Relaxed structures from a DFT study of these cases:
- an inhibitor layer of imidazole (bound by imidazole → imidazole*) on amorphous Al2O3 with 7.2 OH per nm²
- a full inhibitor layer of imidazole (bound by imidazole → imidazole*) on amorphous Al2O3 with 7.2 OH per nm²

They can include metastable forms and reference structures, such as a clean host or a free molecule. Learned potentials proposed many of the starting structures, and made any amorphous part.

A slab (Al36C3H18N2O61), relaxed in r2SCAN+rVV10 with the first 52 atoms held:
120
Lattice="10.3634 0 0 -0.0736 10.699 0 0 0 30" pbc="T T F"
H 0.559 4.656 6
H 9.607 0.713 6.199
H 5.632 10.403 6.731
O 0.467 5.129 6.829
O 9.748 10.666 6.761
H 9.216 6.821 7.071
O 5.081 10.394 7.52
H 5.85 3.325 7.611
H 1.074 0.032 7.696
O 8.667 6.339 7.703
O 9.895 2.857 7.856
O 7.309 9.059 7.923
O 7.394 1.112 8.008
O 5.21 2.731 8.013
O 2.407 3.369 8.13
Al 9.449 4.684 8.081
Al 1.776 5.05 8.104
O 2.843 6.349 8.106
Al 8.641 10.293 8.097
O 1.708 0.529 8.281
Al 1.059 2.227 8.485
Al 5.694 1.061 8.626
O 7.882 4.029 8.639
O 9.609 8.793 8.656
Al 8.473 2.212 8.85
Al 5.698 9.097 8.78
Al 8.071 7.672 8.858
O 3.776 9.044 9.201
Al 3.864 3.176 9.336
O 0.419 4.942 9.326
O 9.387 0.712 9.424
Al 3.141 7.388 9.432
O 4.031 1.361 9.509
O 6.329 7.542 9.528
Al 2.936 10.63 9.5
O 5.972 10.427 9.972
Al 6.879 4.149 10.114
O 0.801 2.328 10.245
O 5.134 4.168 10.174
Al 10.305 8.272 10.16
O 1.593 7.613 10.329
O 9.011 7.104 10.36
O 7.605 2.534 10.503
O 2.728 4.054 10.619
Al 0.226 0.58 10.739
O 4.096 6.629 10.674
Al 0.954 4.024 10.781
O 1.936 10.629 10.955
O 7.274 5.504 11.122
Al 5.875 6.843 11.183
O 9.971 9.604 11.252
Al 4.009 4.947 11.604
Al 5.888 10.117 11.641
Al 8.887 5.93 11.723
O 10.06 4.551 11.954
Al 8.02 1.822 12.089
Al 2.003 7.279 12.076
O 9.731 1.3 12.219
O 6.372 8.449 12.203
O 4.387 10.547 12.501
O 6.866 0.571 12.585
O 2.484 5.651 12.56
O 5.238 5.97 12.611
O 0.297 7.447 12.667
Al 2.551 10.399 12.683
O 4.508 3.583 12.786
Al 10.107 9.144 12.9
O 2.772 8.531 13.063
O 7.656 3.119 13.196
O 2.309 1.441 13.318
O 8.627 5.95 13.531
O 0.902 10.241 13.521
Al 0.385 1.228 13.732
Al 3.525 2.55 13.793
Al 6.039 3.355 13.781
Al 9.633 4.364 13.851
Al 7.083 8.479 13.883
Al 5.383 0.237 14.021
O 8.826 8.646 13.958
Al 2.256 5.39 14.287
Al 5.169 6.131 14.311
O 0.184 2.894 14.373
Al 9.961 7.032 14.421
O 5.08 1.912 14.501
O 0.562 5.512 14.542
H 1.617 3.345 14.824
O 2.58 3.707 14.793
O 6.627 9.979 14.783
O 6.018 4.698 14.912
O 3.515 6.533 14.869
O 6.48 7.16 14.859
Al 2.888 8.328 14.926
O 3.906 9.985 14.919
O 9.506 0.81 15.033
O 1.035 8.048 15.157
O 8.647 4.173 15.422
Al 7.607 5.643 15.418
Al 8.035 10.659 15.66
Al 9.258 2.528 15.791
O 8.969 6.839 15.939
H 3.932 10.098 15.881
H 0.817 8.376 16.036
O 7.603 1.61 16.23
H 8.674 7.675 16.349
H 6.793 1.965 16.597
O 3.134 8.513 16.704
O 8.357 9.453 16.883
H 2.804 7.785 17.232
O 10.065 2.636 17.329
N 6.961 5.693 17.305
H 5.447 7.215 17.261
H 0.256 1.919 17.631
H 8.923 9.701 17.615
C 6.032 6.487 17.805
H 8.275 4.239 18.183
C 7.474 4.948 18.342
N 5.924 6.271 19.13
C 6.83 5.3 19.491
H 5.292 6.758 19.742
H 6.934 4.961 20.506
